Relaxed point defects in WSi (P4/nmm)

Each is one defect in a periodic cell, named by the atoms that it adds and removes. Nearby atoms may have rearranged, and its site needn't be the most stable one. Unless it was free, the lattice is the bulk crystal's, which may come from another functional.

Sb in place of one W atom (SbSi32W31), relaxed in r2SCAN:
64
Lattice="6.3363 6.3363 -5.5761 6.3363 -6.3363 -5.5761 -6.3363 -6.3363 -5.5761" pbc="T T T"
Si 3.947 -5.544 -13.259
W 2.378 -7.124 -11.996
W 2.378 -3.964 -11.996
W 5.535 -3.951 -12.012
W 0.792 -8.693 -10.301
W 0.792 -5.544 -10.319
W 3.964 -5.544 -10.317
W 0.792 -2.395 -10.301
W 3.983 -2.399 -10.332
W 7.128 -2.38 -10.317
Sb 0.792 0.792 -10.307
W 3.979 0.792 -10.301
W 7.128 0.792 -10.319
W 10.277 0.792 -10.301
Si -0.795 -7.117 -9.06
Si 2.379 -7.117 -9.06
Si -0.795 -3.972 -9.06
Si 2.379 -3.972 -9.06
Si 5.55 -3.966 -9.06
Si 5.556 -0.795 -9.06
Si 8.701 -0.795 -9.06
Si -0.917 -10.171 -9.015
Si -0.917 -0.917 -9.015
Si 2.501 -0.917 -9.015
Si -2.411 -8.677 -7.66
Si 0.792 -8.7 -7.683
Si -2.365 -5.544 -7.663
Si 0.792 -5.544 -7.668
Si 3.949 -5.544 -7.663
Si -2.411 -2.411 -7.66
Si 0.792 -2.389 -7.683
Si 3.995 -2.411 -7.66
Si 7.128 -2.365 -7.663
Si 3.973 0.792 -7.683
Si 7.128 0.792 -7.668
Si 7.128 3.949 -7.663
Si 0.792 0.792 -7.498
W -3.951 -7.137 -6.449
W -0.788 -7.13 -6.419
W 2.372 -7.13 -6.419
W -3.951 -3.951 -6.449
W -0.788 -3.958 -6.419
W 2.372 -3.958 -6.419
W 5.535 -3.951 -6.449
W -0.801 -0.801 -6.436
W 2.385 -0.801 -6.436
W 5.542 -0.788 -6.419
W 2.385 2.385 -6.436
W 5.542 2.372 -6.419
W -2.353 -2.353 -4.756
W 3.937 -2.353 -4.756
W 3.937 3.937 -4.756
W 0.792 -2.372 -4.741
W 0.792 0.792 -4.729
W 3.956 0.792 -4.741
Si -0.78 -3.957 -3.484
Si 2.364 -3.957 -3.484
Si -0.786 -0.786 -3.484
Si 2.37 -0.786 -3.484
Si 2.37 2.37 -3.484
Si -3.835 -3.835 -3.439
Si -2.341 -2.341 -2.084
Si 0.792 0.792 -2.145
W -0.801 -0.801 -0.872

Sb in place of one Si atom (SbSi31W32), relaxed in r2SCAN:
64
Lattice="6.3363 6.3363 -5.5761 6.3363 -6.3363 -5.5761 -6.3363 -6.3363 -5.5761" pbc="T T T"
Si 3.944 -5.544 -13.237
W 2.371 -7.13 -11.989
W 2.371 -3.959 -11.989
W 5.5 -3.916 -11.962
W 0.792 0.792 -10.356
W 0.792 -8.708 -10.314
W 0.792 -5.544 -10.314
W 3.955 -5.544 -10.307
W 0.792 -2.38 -10.314
W 3.968 -2.384 -10.317
W 7.128 -2.371 -10.307
W 3.964 0.792 -10.314
W 7.128 0.792 -10.314
W 10.292 0.792 -10.314
Si -0.848 -10.24 -9.107
Si -0.79 -7.122 -9.058
Si 2.375 -7.122 -9.058
Si -0.79 -3.966 -9.058
Si 2.375 -3.966 -9.058
Si 5.548 -3.964 -9.054
Si -0.848 -0.848 -9.107
Si 2.432 -0.848 -9.107
Si 5.55 -0.79 -9.058
Si 8.706 -0.79 -9.058
Si 5.55 2.375 -9.058
Si 8.706 2.375 -9.058
Si -2.392 -8.697 -7.67
Si 0.792 -8.696 -7.661
Si -2.376 -5.544 -7.667
Si 0.792 -5.544 -7.666
Si 3.96 -5.544 -7.667
Si -2.392 -2.392 -7.67
Si 0.792 -2.393 -7.661
Si 3.976 -2.392 -7.67
Si 7.128 -2.376 -7.667
Sb 0.792 0.792 -7.682
Si 3.977 0.792 -7.661
Si 7.128 0.792 -7.666
W -3.961 -7.128 -6.417
W -0.793 -7.123 -6.412
W 2.378 -7.123 -6.412
W -3.961 -3.961 -6.417
W -0.793 -3.965 -6.412
W 2.378 -3.965 -6.412
W 5.545 -3.961 -6.417
W -0.837 -0.837 -6.385
W 2.421 -0.837 -6.385
W 5.549 -0.793 -6.412
W 2.421 2.421 -6.385
W 5.549 2.378 -6.412
W -2.368 -2.368 -4.74
W 0.792 -2.381 -4.73
W 3.952 -2.368 -4.74
W 0.792 0.792 -4.708
W 3.965 0.792 -4.73
W 3.952 3.952 -4.74
Si -3.904 -3.904 -3.531
Si -0.789 -0.789 -3.478
Si 2.373 -0.789 -3.478
Si 2.373 2.373 -3.478
Si -2.36 -2.36 -2.094
Si 0.792 -2.376 -2.091
Si 0.792 0.792 -2.096
W -0.791 -0.791 -0.841
